Relaxed structures from a DFT study of these cases:
- a 2-atom Bi cluster on Cu(111)
- a single Bi adatom on Cu(111)
- a 3-atom Bi cluster on Cu(111)
- a 4-atom Bi cluster on Cu(111)

They can include metastable forms and reference structures, such as a clean host or a free molecule. Learned potentials proposed many of the starting structures, and made any amorphous part.

A slab (BiCu64), relaxed in r2SCAN+rVV10 with the first 32 atoms held:
65
Lattice="10.0709 0 0 5.0354 8.7217 0 0 0 24.7" pbc="T T F"
Cu 1.259 0.727 2
Cu 3.777 0.727 2
Cu 6.294 0.727 2
Cu 8.812 0.727 2
Cu 2.518 2.907 2
Cu 5.035 2.907 2
Cu 7.553 2.907 2
Cu 10.071 2.907 2
Cu 3.777 5.088 2
Cu 6.294 5.088 2
Cu 8.812 5.088 2
Cu 11.33 5.088 2
Cu 5.035 7.268 2
Cu 7.553 7.268 2
Cu 10.071 7.268 2
Cu 12.589 7.268 2
Cu 2.518 1.454 4.056
Cu 5.035 1.454 4.056
Cu 7.553 1.454 4.056
Cu 10.071 1.454 4.056
Cu 3.777 3.634 4.056
Cu 6.294 3.634 4.056
Cu 8.812 3.634 4.056
Cu 11.33 3.634 4.056
Cu 5.035 5.814 4.056
Cu 7.553 5.814 4.056
Cu 10.071 5.814 4.056
Cu 12.589 5.814 4.056
Cu 6.294 7.995 4.056
Cu 8.812 7.995 4.056
Cu 11.33 7.995 4.056
Cu 13.848 7.995 4.056
Cu 0.014 0.008 6.077
Cu 2.532 0.01 6.08
Cu 5.05 0.007 6.078
Cu 7.568 0.013 6.087
Cu 3.802 2.191 6.098
Cu 6.314 2.185 6.087
Cu 8.822 2.185 6.087
Cu 11.333 2.191 6.097
Cu 2.532 4.368 6.086
Cu 5.053 4.358 6.097
Cu 7.568 4.368 6.077
Cu 10.083 4.357 6.097
Cu 6.306 6.547 6.081
Cu 8.828 6.547 6.08
Cu 11.352 6.557 6.097
Cu 13.854 6.556 6.097
Cu 1.29 0.731 8.113
Cu 3.776 0.731 8.112
Cu 6.25 0.7 8.114
Cu 8.887 0.699 8.114
Cu 2.532 2.918 8.114
Cu 7.568 2.985 8.114
Cu 3.789 5.094 8.115
Cu 6.305 5.111 8.113
Cu 8.832 5.112 8.113
Cu 11.347 5.094 8.114
Cu 5.062 7.264 8.113
Cu 7.568 7.276 8.107
Cu 10.074 7.264 8.112
Cu 5.062 2.908 8.162
Cu 10.075 2.909 8.163
Cu 12.603 7.289 8.162
Bi 7.572 1.465 10.222

A slab (BiCu64), relaxed in r2SCAN+rVV10 with the first 32 atoms held:
65
Lattice="10.0709 0 0 5.0354 8.7217 0 0 0 24.7" pbc="T T F"
Cu 1.259 0.727 2
Cu 3.777 0.727 2
Cu 6.294 0.727 2
Cu 8.812 0.727 2
Cu 2.518 2.907 2
Cu 5.035 2.907 2
Cu 7.553 2.907 2
Cu 10.071 2.907 2
Cu 3.777 5.088 2
Cu 6.294 5.088 2
Cu 8.812 5.088 2
Cu 11.33 5.088 2
Cu 5.035 7.268 2
Cu 7.553 7.268 2
Cu 10.071 7.268 2
Cu 12.589 7.268 2
Cu 2.518 1.454 4.056
Cu 5.035 1.454 4.056
Cu 7.553 1.454 4.056
Cu 10.071 1.454 4.056
Cu 3.777 3.634 4.056
Cu 6.294 3.634 4.056
Cu 8.812 3.634 4.056
Cu 11.33 3.634 4.056
Cu 5.035 5.814 4.056
Cu 7.553 5.814 4.056
Cu 10.071 5.814 4.056
Cu 12.589 5.814 4.056
Cu 6.294 7.995 4.056
Cu 8.812 7.995 4.056
Cu 11.33 7.995 4.056
Cu 13.848 7.995 4.056
Cu 0.012 0.005 6.084
Cu 2.528 0.005 6.088
Cu 5.055 0.005 6.089
Cu 7.57 0.005 6.083
Cu 1.271 2.189 6.085
Cu 3.791 2.194 6.089
Cu 6.312 2.19 6.085
Cu 8.827 2.174 6.097
Cu 2.533 4.371 6.083
Cu 5.049 4.372 6.083
Cu 7.556 4.375 6.097
Cu 10.098 4.375 6.097
Cu 3.791 6.549 6.09
Cu 6.306 6.548 6.084
Cu 8.827 6.546 6.085
Cu 11.347 6.548 6.083
Cu 1.283 0.746 8.113
Cu 3.792 0.735 8.115
Cu 6.301 0.746 8.113
Cu 2.527 2.902 8.114
Cu 5.056 2.902 8.113
Cu 7.57 2.916 8.113
Cu 10.085 2.916 8.112
Cu 3.792 5.032 8.119
Cu 8.828 5.094 8.112
Cu 5.105 7.307 8.122
Cu 7.582 7.278 8.113
Cu 10.072 7.278 8.113
Cu 12.549 7.308 8.119
Cu 8.828 0.726 8.158
Cu 6.302 5.1 8.158
Cu 11.352 5.1 8.158
Bi 3.786 6.546 10.233

A slab (BiCu64), relaxed in RPBE with the first 32 atoms held:
65
Lattice="10.3891 0 0 5.1946 8.9972 0 0 0 25.4805" pbc="T T F"
Cu 1.299 0.75 2.063
Cu 3.896 0.75 2.063
Cu 6.493 0.75 2.063
Cu 9.091 0.75 2.063
Cu 2.598 2.999 2.063
Cu 5.194 2.999 2.063
Cu 7.792 2.999 2.063
Cu 10.389 2.999 2.063
Cu 3.896 5.249 2.063
Cu 6.493 5.249 2.063
Cu 9.091 5.249 2.063
Cu 11.688 5.249 2.063
Cu 5.194 7.498 2.063
Cu 7.792 7.498 2.063
Cu 10.389 7.498 2.063
Cu 12.987 7.498 2.063
Cu 2.598 1.5 4.184
Cu 5.194 1.5 4.184
Cu 7.792 1.5 4.184
Cu 10.389 1.5 4.184
Cu 3.896 3.749 4.184
Cu 6.493 3.749 4.184
Cu 9.091 3.749 4.184
Cu 11.688 3.749 4.184
Cu 5.194 5.998 4.184
Cu 7.792 5.998 4.184
Cu 10.389 5.998 4.184
Cu 12.987 5.998 4.184
Cu 6.493 8.248 4.184
Cu 9.091 8.248 4.184
Cu 11.688 8.248 4.184
Cu 14.286 8.248 4.184
Cu 5.192 -0.001 6.268
Cu 7.784 0.005 6.277
Cu 10.377 -0.001 6.269
Cu 3.901 2.249 6.283
Cu 6.493 2.241 6.277
Cu 9.075 2.241 6.277
Cu 11.668 2.249 6.283
Cu 5.191 4.482 6.283
Cu 7.784 4.489 6.269
Cu 10.378 4.482 6.283
Cu 12.979 4.495 6.271
Cu 6.484 6.743 6.262
Cu 9.085 6.743 6.263
Cu 11.689 6.753 6.282
Cu 14.268 6.754 6.283
Cu 7.784 8.996 6.263
Cu 1.31 0.741 8.357
Cu 3.87 0.742 8.356
Cu 6.422 0.709 8.378
Cu 9.146 0.71 8.379
Cu 2.59 2.998 8.36
Cu 5.198 2.99 8.411
Cu 10.372 2.989 8.411
Cu 7.785 3.068 8.38
Cu 3.886 5.243 8.359
Cu 11.683 5.244 8.36
Cu 6.481 5.263 8.356
Cu 9.088 5.263 8.356
Cu 5.201 7.48 8.356
Cu 7.785 7.494 8.352
Cu 10.369 7.48 8.356
Cu 12.98 7.506 8.41
Bi 7.783 1.494 10.522

A slab (BiCu64), relaxed in PBEsol with the first 32 atoms held:
65
Lattice="10.08 0 0 5.04 8.7295 0 0 0 24.7222" pbc="T T F"
Cu 1.26 0.728 2.002
Cu 3.78 0.728 2.002
Cu 6.3 0.728 2.002
Cu 8.82 0.728 2.002
Cu 2.52 2.91 2.002
Cu 5.04 2.91 2.002
Cu 7.56 2.91 2.002
Cu 10.08 2.91 2.002
Cu 3.78 5.093 2.002
Cu 6.3 5.093 2.002
Cu 8.82 5.093 2.002
Cu 11.34 5.093 2.002
Cu 5.04 7.275 2.002
Cu 7.56 7.275 2.002
Cu 10.08 7.275 2.002
Cu 12.6 7.275 2.002
Cu 2.52 1.455 4.06
Cu 5.04 1.455 4.06
Cu 7.56 1.455 4.06
Cu 10.08 1.455 4.06
Cu 3.78 3.637 4.06
Cu 6.3 3.637 4.06
Cu 8.82 3.637 4.06
Cu 11.34 3.637 4.06
Cu 5.04 5.819 4.06
Cu 7.56 5.819 4.06
Cu 10.08 5.819 4.06
Cu 12.6 5.819 4.06
Cu 6.3 8.002 4.06
Cu 8.82 8.002 4.06
Cu 11.34 8.002 4.06
Cu 13.861 8.002 4.06
Cu 2.515 0 6.085
Cu 7.554 0.003 6.092
Cu 3.785 2.183 6.102
Cu 6.299 2.177 6.092
Cu 8.81 2.177 6.092
Cu 11.324 2.183 6.103
Cu 5.037 4.351 6.103
Cu 7.554 4.363 6.082
Cu 10.072 4.351 6.103
Cu 12.594 4.362 6.091
Cu 6.293 6.543 6.085
Cu 8.817 6.543 6.085
Cu 11.342 6.552 6.102
Cu 13.846 6.552 6.102
Cu 10.074 8.726 6.082
Cu 15.115 8.726 6.082
Cu 1.271 0.721 8.118
Cu 3.758 0.721 8.118
Cu 6.233 0.689 8.12
Cu 8.876 0.689 8.119
Cu 2.514 2.91 8.12
Cu 7.554 2.978 8.119
Cu 3.772 5.088 8.119
Cu 6.29 5.106 8.118
Cu 8.82 5.106 8.118
Cu 11.337 5.088 8.119
Cu 5.046 7.26 8.118
Cu 7.555 7.272 8.112
Cu 10.063 7.26 8.118
Cu 5.046 2.901 8.168
Cu 10.063 2.901 8.169
Cu 12.595 7.284 8.168
Bi 7.556 1.453 10.219

A slab (Bi2Cu64), relaxed in r2SCAN+rVV10 with the first 32 atoms held:
66
Lattice="10.0709 0 0 5.0354 8.7217 0 0 0 24.7" pbc="T T F"
Cu 1.259 0.727 2
Cu 3.777 0.727 2
Cu 6.294 0.727 2
Cu 8.812 0.727 2
Cu 2.518 2.907 2
Cu 5.035 2.907 2
Cu 7.553 2.907 2
Cu 10.071 2.907 2
Cu 3.777 5.088 2
Cu 6.294 5.088 2
Cu 8.812 5.088 2
Cu 11.33 5.088 2
Cu 5.035 7.268 2
Cu 7.553 7.268 2
Cu 10.071 7.268 2
Cu 12.589 7.268 2
Cu 2.518 1.454 4.056
Cu 5.035 1.454 4.056
Cu 7.553 1.454 4.056
Cu 10.071 1.454 4.056
Cu 3.777 3.634 4.056
Cu 6.294 3.634 4.056
Cu 8.812 3.634 4.056
Cu 11.33 3.634 4.056
Cu 5.035 5.814 4.056
Cu 7.553 5.814 4.056
Cu 10.071 5.814 4.056
Cu 12.589 5.814 4.056
Cu 6.294 7.995 4.056
Cu 8.812 7.995 4.056
Cu 11.33 7.995 4.056
Cu 13.848 7.995 4.056
Cu 0.011 0.008 6.08
Cu 2.531 0.008 6.084
Cu 5.05 0.008 6.082
Cu 7.564 0.006 6.086
Cu 1.264 2.183 6.091
Cu 3.787 2.186 6.098
Cu 6.318 2.187 6.093
Cu 8.825 2.185 6.08
Cu 2.529 4.366 6.098
Cu 5.051 4.369 6.087
Cu 7.57 4.355 6.104
Cu 10.086 4.367 6.084
Cu 11.345 6.549 6.082
Cu 3.794 6.557 6.093
Cu 6.298 6.557 6.104
Cu 8.833 6.552 6.091
Cu 1.322 0.708 8.123
Cu 3.795 0.737 8.116
Cu 8.824 0.732 8.098
Cu 6.267 0.766 8.12
Cu 2.539 2.918 8.132
Cu 5.049 2.928 8.122
Cu 10.087 2.97 8.122
Cu 3.802 5.088 8.122
Cu 6.312 5.097 8.124
Cu 8.825 5.108 8.121
Cu 11.348 5.097 8.116
Cu 12.61 7.224 8.12
Cu 7.578 7.268 8.12
Cu 10.087 7.276 8.128
Cu 7.574 2.92 8.172
Cu 5.057 7.278 8.171
Bi 10.151 1.5 10.323
Bi 12.484 8.661 10.327

A slab (Bi2Cu64), relaxed in r2SCAN+rVV10 with the first 32 atoms held:
66
Lattice="10.0709 0 0 5.0354 8.7217 0 0 0 24.7" pbc="T T F"
Cu 1.259 0.727 2
Cu 3.777 0.727 2
Cu 6.294 0.727 2
Cu 8.812 0.727 2
Cu 2.518 2.907 2
Cu 5.035 2.907 2
Cu 7.553 2.907 2
Cu 10.071 2.907 2
Cu 3.777 5.088 2
Cu 6.294 5.088 2
Cu 8.812 5.088 2
Cu 11.33 5.088 2
Cu 5.035 7.268 2
Cu 7.553 7.268 2
Cu 10.071 7.268 2
Cu 12.589 7.268 2
Cu 2.518 1.454 4.056
Cu 5.035 1.454 4.056
Cu 7.553 1.454 4.056
Cu 10.071 1.454 4.056
Cu 3.777 3.634 4.056
Cu 6.294 3.634 4.056
Cu 8.812 3.634 4.056
Cu 11.33 3.634 4.056
Cu 5.035 5.814 4.056
Cu 7.553 5.814 4.056
Cu 10.071 5.814 4.056
Cu 12.589 5.814 4.056
Cu 6.294 7.995 4.056
Cu 8.812 7.995 4.056
Cu 11.33 7.995 4.056
Cu 13.848 7.995 4.056
Cu 5.036 0.003 6.086
Cu 3.776 2.179 6.081
Cu 6.294 2.179 6.082
Cu 8.812 2.185 6.099
Cu 11.33 2.185 6.098
Cu 2.518 4.361 6.085
Cu 5.036 4.354 6.091
Cu 7.553 4.361 6.084
Cu 10.071 4.371 6.091
Cu 6.308 6.546 6.106
Cu 8.813 6.543 6.082
Cu 11.329 6.543 6.08
Cu 13.835 6.546 6.104
Cu 5.036 8.721 6.088
Cu 7.558 8.715 6.094
Cu 12.583 8.716 6.094
Cu 1.247 0.723 8.124
Cu 6.341 0.747 8.123
Cu 8.823 0.723 8.123
Cu 3.727 0.75 8.118
Cu 2.517 2.904 8.117
Cu 5.035 2.908 8.128
Cu 7.553 2.902 8.117
Cu 10.071 2.9 8.133
Cu 3.788 5.083 8.12
Cu 6.282 5.083 8.122
Cu 8.764 5.057 8.121
Cu 11.377 5.059 8.124
Cu 5.036 7.266 8.123
Cu 10.074 7.271 8.096
Cu 7.552 7.262 8.176
Cu 12.592 7.261 8.17
Bi 5.022 0.13 10.327
Bi 10.053 5.737 10.322

A slab (Bi2Cu64), relaxed in RPBE with the first 32 atoms held:
66
Lattice="10.3891 0 0 5.1946 8.9972 0 0 0 25.4805" pbc="T T F"
Cu 1.299 0.75 2.063
Cu 3.896 0.75 2.063
Cu 6.493 0.75 2.063
Cu 9.091 0.75 2.063
Cu 2.598 2.999 2.063
Cu 5.194 2.999 2.063
Cu 7.792 2.999 2.063
Cu 10.389 2.999 2.063
Cu 3.896 5.249 2.063
Cu 6.493 5.249 2.063
Cu 9.091 5.249 2.063
Cu 11.688 5.249 2.063
Cu 5.194 7.498 2.063
Cu 7.792 7.498 2.063
Cu 10.389 7.498 2.063
Cu 12.987 7.498 2.063
Cu 2.598 1.5 4.184
Cu 5.194 1.5 4.184
Cu 7.792 1.5 4.184
Cu 10.389 1.5 4.184
Cu 3.896 3.749 4.184
Cu 6.493 3.749 4.184
Cu 9.091 3.749 4.184
Cu 11.688 3.749 4.184
Cu 5.194 5.998 4.184
Cu 7.792 5.998 4.184
Cu 10.389 5.998 4.184
Cu 12.987 5.998 4.184
Cu 6.493 8.248 4.184
Cu 9.091 8.248 4.184
Cu 11.688 8.248 4.184
Cu 14.286 8.248 4.184
Cu 5.195 0.001 6.274
Cu 3.896 2.245 6.268
Cu 6.492 2.244 6.268
Cu 9.091 2.253 6.28
Cu 11.688 2.253 6.279
Cu 5.195 4.489 6.271
Cu 7.797 4.5 6.271
Cu 10.389 4.51 6.279
Cu 12.982 4.5 6.272
Cu 9.094 6.749 6.268
Cu 11.685 6.749 6.268
Cu 6.508 6.753 6.288
Cu 14.271 6.753 6.287
Cu 5.195 8.996 6.269
Cu 7.801 8.99 6.282
Cu 12.977 8.991 6.282
Cu 10.392 7.5 8.34
Cu 1.287 0.745 8.363
Cu 9.102 0.745 8.363
Cu 3.848 0.772 8.379
Cu 6.54 0.77 8.382
Cu 2.596 2.995 8.355
Cu 5.194 3.001 8.371
Cu 7.793 2.994 8.355
Cu 10.389 2.988 8.373
Cu 3.908 5.243 8.361
Cu 6.481 5.242 8.361
Cu 9.042 5.218 8.381
Cu 11.734 5.219 8.385
Cu 5.196 7.495 8.365
Cu 7.788 7.489 8.421
Cu 12.993 7.49 8.417
Bi 5.186 0.093 10.632
Bi 10.379 5.961 10.628

A slab (Bi2Cu64), relaxed in PBEsol with the first 32 atoms held:
66
Lattice="10.08 0 0 5.04 8.7295 0 0 0 24.7222" pbc="T T F"
Cu 1.26 0.728 2.002
Cu 3.78 0.728 2.002
Cu 6.3 0.728 2.002
Cu 8.82 0.728 2.002
Cu 2.52 2.91 2.002
Cu 5.04 2.91 2.002
Cu 7.56 2.91 2.002
Cu 10.08 2.91 2.002
Cu 3.78 5.093 2.002
Cu 6.3 5.093 2.002
Cu 8.82 5.093 2.002
Cu 11.34 5.093 2.002
Cu 5.04 7.275 2.002
Cu 7.56 7.275 2.002
Cu 10.08 7.275 2.002
Cu 12.6 7.275 2.002
Cu 2.52 1.455 4.06
Cu 5.04 1.455 4.06
Cu 7.56 1.455 4.06
Cu 10.08 1.455 4.06
Cu 3.78 3.637 4.06
Cu 6.3 3.637 4.06
Cu 8.82 3.637 4.06
Cu 11.34 3.637 4.06
Cu 5.04 5.819 4.06
Cu 7.56 5.819 4.06
Cu 10.08 5.819 4.06
Cu 12.6 5.819 4.06
Cu 6.3 8.002 4.06
Cu 8.82 8.002 4.06
Cu 11.34 8.002 4.06
Cu 13.861 8.002 4.06
Cu 5.04 0.004 6.09
Cu 3.78 2.182 6.086
Cu 6.3 2.182 6.087
Cu 8.82 2.187 6.102
Cu 11.34 2.187 6.102
Cu 2.52 4.365 6.089
Cu 5.04 4.357 6.096
Cu 7.56 4.364 6.088
Cu 10.08 4.375 6.095
Cu 8.821 6.549 6.085
Cu 11.339 6.549 6.085
Cu 6.313 6.552 6.11
Cu 13.848 6.552 6.109
Cu 5.04 8.729 6.092
Cu 7.565 8.722 6.098
Cu 12.595 8.723 6.098
Cu 1.248 0.724 8.127
Cu 6.348 0.75 8.127
Cu 8.832 0.724 8.126
Cu 3.73 0.751 8.124
Cu 2.519 2.907 8.122
Cu 5.04 2.908 8.136
Cu 7.56 2.906 8.122
Cu 10.08 2.905 8.14
Cu 3.792 5.088 8.125
Cu 6.288 5.088 8.126
Cu 8.771 5.062 8.125
Cu 11.387 5.064 8.129
Cu 5.041 7.273 8.127
Cu 10.082 7.279 8.096
Cu 7.561 7.269 8.181
Cu 12.602 7.269 8.178
Bi 5.03 0.124 10.322
Bi 10.068 5.756 10.318

A slab (Bi3Cu64), relaxed in r2SCAN+rVV10 with the first 32 atoms held:
67
Lattice="10.0709 0 0 5.0354 8.7217 0 0 0 24.7" pbc="T T F"
Cu 1.259 0.727 2
Cu 3.777 0.727 2
Cu 6.294 0.727 2
Cu 8.812 0.727 2
Cu 2.518 2.907 2
Cu 5.035 2.907 2
Cu 7.553 2.907 2
Cu 10.071 2.907 2
Cu 3.777 5.088 2
Cu 6.294 5.088 2
Cu 8.812 5.088 2
Cu 11.33 5.088 2
Cu 5.035 7.268 2
Cu 7.553 7.268 2
Cu 10.071 7.268 2
Cu 12.589 7.268 2
Cu 2.518 1.454 4.056
Cu 5.035 1.454 4.056
Cu 7.553 1.454 4.056
Cu 10.071 1.454 4.056
Cu 3.777 3.634 4.056
Cu 6.294 3.634 4.056
Cu 8.812 3.634 4.056
Cu 11.33 3.634 4.056
Cu 5.035 5.814 4.056
Cu 7.553 5.814 4.056
Cu 10.071 5.814 4.056
Cu 12.589 5.814 4.056
Cu 6.294 7.995 4.056
Cu 8.812 7.995 4.056
Cu 11.33 7.995 4.056
Cu 13.848 7.995 4.056
Cu 0.011 0.005 6.091
Cu 2.534 0.006 6.09
Cu 5.047 0.009 6.077
Cu 7.569 0.01 6.076
Cu 1.273 2.19 6.091
Cu 3.804 2.195 6.102
Cu 6.309 2.202 6.11
Cu 8.813 2.195 6.102
Cu 2.532 4.365 6.077
Cu 5.062 4.361 6.11
Cu 7.555 4.361 6.109
Cu 10.084 4.365 6.076
Cu 3.793 6.549 6.076
Cu 6.308 6.533 6.102
Cu 8.823 6.549 6.076
Cu 11.343 6.548 6.098
Cu 1.274 0.734 8.117
Cu 3.782 0.719 8.124
Cu 6.309 0.692 8.086
Cu 8.836 0.719 8.125
Cu 2.514 2.915 8.124
Cu 10.104 2.915 8.124
Cu 3.755 5.117 8.086
Cu 8.866 5.118 8.085
Cu 11.345 5.1 8.112
Cu 5.041 7.291 8.125
Cu 7.578 7.292 8.124
Cu 10.09 7.274 8.112
Cu 12.6 7.274 8.112
Cu 5.021 2.898 8.195
Cu 7.599 2.898 8.197
Cu 6.311 5.131 8.197
Bi 6.308 1.839 10.454
Bi 4.748 4.542 10.454
Bi 7.873 4.544 10.453

A slab (Bi3Cu64), relaxed in r2SCAN+rVV10 with the first 32 atoms held:
67
Lattice="10.0709 0 0 5.0354 8.7217 0 0 0 24.7" pbc="T T F"
Cu 1.259 0.727 2
Cu 3.777 0.727 2
Cu 6.294 0.727 2
Cu 8.812 0.727 2
Cu 2.518 2.907 2
Cu 5.035 2.907 2
Cu 7.553 2.907 2
Cu 10.071 2.907 2
Cu 3.777 5.088 2
Cu 6.294 5.088 2
Cu 8.812 5.088 2
Cu 11.33 5.088 2
Cu 5.035 7.268 2
Cu 7.553 7.268 2
Cu 10.071 7.268 2
Cu 12.589 7.268 2
Cu 2.518 1.454 4.056
Cu 5.035 1.454 4.056
Cu 7.553 1.454 4.056
Cu 10.071 1.454 4.056
Cu 3.777 3.634 4.056
Cu 6.294 3.634 4.056
Cu 8.812 3.634 4.056
Cu 11.33 3.634 4.056
Cu 5.035 5.814 4.056
Cu 7.553 5.814 4.056
Cu 10.071 5.814 4.056
Cu 12.589 5.814 4.056
Cu 6.294 7.995 4.056
Cu 8.812 7.995 4.056
Cu 11.33 7.995 4.056
Cu 13.848 7.995 4.056
Cu 2.524 0.002 6.076
Cu 7.559 0.002 6.077
Cu 1.27 2.188 6.095
Cu 3.777 2.187 6.082
Cu 6.305 2.187 6.083
Cu 8.811 2.188 6.095
Cu 2.524 4.366 6.08
Cu 5.041 4.363 6.091
Cu 7.558 4.366 6.08
Cu 10.076 4.368 6.093
Cu 3.791 6.538 6.098
Cu 6.291 6.538 6.096
Cu 8.814 6.535 6.1
Cu 11.338 6.536 6.099
Cu 5.041 8.706 6.104
Cu 10.076 8.709 6.107
Cu 1.259 0.739 8.121
Cu 3.781 0.727 8.111
Cu 6.301 0.727 8.113
Cu 8.823 0.739 8.122
Cu 5.041 2.85 8.098
Cu 2.514 2.9 8.14
Cu 7.567 2.9 8.142
Cu 10.076 2.89 8.119
Cu 3.787 5.072 8.123
Cu 6.298 5.072 8.123
Cu 8.842 5.055 8.142
Cu 11.311 5.056 8.141
Cu 7.544 7.333 8.111
Cu 12.609 7.333 8.113
Cu 5.041 7.277 8.194
Cu 10.076 7.263 8.158
Bi 12.55 5.947 10.326
Bi 7.609 5.954 10.326
Bi 5.045 4.128 10.418

A slab (Bi3Cu64), relaxed in RPBE with the first 32 atoms held:
67
Lattice="10.3891 0 0 5.1946 8.9972 0 0 0 25.4805" pbc="T T F"
Cu 1.299 0.75 2.063
Cu 3.896 0.75 2.063
Cu 6.493 0.75 2.063
Cu 9.091 0.75 2.063
Cu 2.598 2.999 2.063
Cu 5.194 2.999 2.063
Cu 7.792 2.999 2.063
Cu 10.389 2.999 2.063
Cu 3.896 5.249 2.063
Cu 6.493 5.249 2.063
Cu 9.091 5.249 2.063
Cu 11.688 5.249 2.063
Cu 5.194 7.498 2.063
Cu 7.792 7.498 2.063
Cu 10.389 7.498 2.063
Cu 12.987 7.498 2.063
Cu 2.598 1.5 4.184
Cu 5.194 1.5 4.184
Cu 7.792 1.5 4.184
Cu 10.389 1.5 4.184
Cu 3.896 3.749 4.184
Cu 6.493 3.749 4.184
Cu 9.091 3.749 4.184
Cu 11.688 3.749 4.184
Cu 5.194 5.998 4.184
Cu 7.792 5.998 4.184
Cu 10.389 5.998 4.184
Cu 12.987 5.998 4.184
Cu 6.493 8.248 4.184
Cu 9.091 8.248 4.184
Cu 11.688 8.248 4.184
Cu 14.286 8.248 4.184
Cu 5.195 0.004 6.263
Cu 7.789 0.004 6.263
Cu 3.912 2.259 6.289
Cu 6.492 2.266 6.301
Cu 9.073 2.259 6.289
Cu 11.687 2.253 6.269
Cu 2.601 4.497 6.263
Cu 5.209 4.489 6.301
Cu 7.776 4.489 6.301
Cu 10.383 4.497 6.263
Cu 3.898 6.744 6.263
Cu 6.492 6.728 6.288
Cu 9.086 6.744 6.263
Cu 11.687 6.747 6.277
Cu 7.794 8.995 6.269
Cu 15.58 8.995 6.269
Cu 6.492 0.712 8.345
Cu 3.862 5.267 8.345
Cu 9.122 5.266 8.345
Cu 11.687 5.253 8.349
Cu 10.393 7.494 8.349
Cu 12.98 7.494 8.349
Cu 1.298 0.749 8.354
Cu 3.884 0.731 8.361
Cu 9.101 0.731 8.361
Cu 2.575 2.998 8.361
Cu 10.41 2.998 8.361
Cu 5.183 7.516 8.361
Cu 7.801 7.516 8.361
Cu 5.159 2.979 8.456
Cu 7.825 2.979 8.457
Cu 6.492 5.288 8.457
Bi 6.492 1.93 10.781
Bi 4.918 4.658 10.781
Bi 8.067 4.657 10.782

A slab (Bi3Cu64), relaxed in PBEsol with the first 32 atoms held:
67
Lattice="10.08 0 0 5.04 8.7295 0 0 0 24.7222" pbc="T T F"
Cu 1.26 0.728 2.002
Cu 3.78 0.728 2.002
Cu 6.3 0.728 2.002
Cu 8.82 0.728 2.002
Cu 2.52 2.91 2.002
Cu 5.04 2.91 2.002
Cu 7.56 2.91 2.002
Cu 10.08 2.91 2.002
Cu 3.78 5.093 2.002
Cu 6.3 5.093 2.002
Cu 8.82 5.093 2.002
Cu 11.34 5.093 2.002
Cu 5.04 7.275 2.002
Cu 7.56 7.275 2.002
Cu 10.08 7.275 2.002
Cu 12.6 7.275 2.002
Cu 2.52 1.455 4.06
Cu 5.04 1.455 4.06
Cu 7.56 1.455 4.06
Cu 10.08 1.455 4.06
Cu 3.78 3.637 4.06
Cu 6.3 3.637 4.06
Cu 8.82 3.637 4.06
Cu 11.34 3.637 4.06
Cu 5.04 5.819 4.06
Cu 7.56 5.819 4.06
Cu 10.08 5.819 4.06
Cu 12.6 5.819 4.06
Cu 6.3 8.002 4.06
Cu 8.82 8.002 4.06
Cu 11.34 8.002 4.06
Cu 13.861 8.002 4.06
Cu 5.032 -0.001 6.08
Cu 7.558 -0.001 6.081
Cu 3.787 2.187 6.107
Cu 6.295 2.193 6.114
Cu 8.803 2.187 6.107
Cu 11.335 2.183 6.096
Cu 5.046 4.355 6.114
Cu 7.543 4.355 6.115
Cu 10.075 4.359 6.081
Cu 12.595 4.359 6.081
Cu 6.295 6.531 6.106
Cu 8.812 6.546 6.081
Cu 11.335 6.545 6.101
Cu 13.858 6.546 6.081
Cu 7.558 8.725 6.096
Cu 15.112 8.726 6.096
Cu 1.255 0.725 8.12
Cu 3.767 0.71 8.132
Cu 6.295 0.677 8.09
Cu 8.823 0.71 8.131
Cu 2.498 2.908 8.132
Cu 10.092 2.908 8.132
Cu 3.734 5.114 8.09
Cu 8.856 5.113 8.09
Cu 11.335 5.094 8.118
Cu 5.026 7.286 8.131
Cu 7.564 7.286 8.131
Cu 10.079 7.27 8.117
Cu 12.591 7.27 8.117
Cu 5.005 2.89 8.2
Cu 7.585 2.89 8.199
Cu 6.295 5.125 8.199
Bi 6.295 1.837 10.445
Bi 4.739 4.534 10.445
Bi 7.852 4.534 10.446

A slab (Bi4Cu64), relaxed in r2SCAN+rVV10 with the first 32 atoms held:
68
Lattice="10.0709 0 0 5.0354 8.7217 0 0 0 24.7" pbc="T T F"
Cu 1.259 0.727 2
Cu 3.777 0.727 2
Cu 6.294 0.727 2
Cu 8.812 0.727 2
Cu 2.518 2.907 2
Cu 5.035 2.907 2
Cu 7.553 2.907 2
Cu 10.071 2.907 2
Cu 3.777 5.088 2
Cu 6.294 5.088 2
Cu 8.812 5.088 2
Cu 11.33 5.088 2
Cu 5.035 7.268 2
Cu 7.553 7.268 2
Cu 10.071 7.268 2
Cu 12.589 7.268 2
Cu 2.518 1.454 4.056
Cu 5.035 1.454 4.056
Cu 7.553 1.454 4.056
Cu 10.071 1.454 4.056
Cu 3.777 3.634 4.056
Cu 6.294 3.634 4.056
Cu 8.812 3.634 4.056
Cu 11.33 3.634 4.056
Cu 5.035 5.814 4.056
Cu 7.553 5.814 4.056
Cu 10.071 5.814 4.056
Cu 12.589 5.814 4.056
Cu 6.294 7.995 4.056
Cu 8.812 7.995 4.056
Cu 11.33 7.995 4.056
Cu 13.848 7.995 4.056
Cu 1.258 2.179 6.109
Cu 3.783 2.184 6.079
Cu 6.287 2.176 6.085
Cu 8.811 2.186 6.084
Cu 2.523 4.364 6.08
Cu 5.044 4.366 6.098
Cu 7.555 4.372 6.109
Cu 10.064 4.363 6.085
Cu 6.305 6.537 6.108
Cu 8.805 6.537 6.119
Cu 11.316 6.544 6.094
Cu 13.84 6.537 6.085
Cu 5.04 8.719 6.084
Cu 7.552 8.714 6.085
Cu 10.067 8.708 6.093
Cu 12.58 8.717 6.108
Cu 1.25 0.74 8.142
Cu 6.293 0.722 8.133
Cu 8.807 0.724 8.118
Cu 3.784 0.781 8.091
Cu 2.523 2.911 8.116
Cu 5.036 2.913 8.128
Cu 7.543 2.856 8.095
Cu 10.078 2.891 8.14
Cu 3.781 5.086 8.127
Cu 11.379 5.068 8.092
Cu 4.985 7.286 8.095
Cu 12.583 7.27 8.134
Cu 6.282 5.081 8.184
Cu 8.828 5.057 8.165
Cu 7.535 7.296 8.165
Cu 10.086 7.278 8.186
Bi 7.571 4.031 10.449
Bi 10.342 5.631 10.446
Bi 6.013 6.725 10.449
Bi 8.78 8.329 10.446
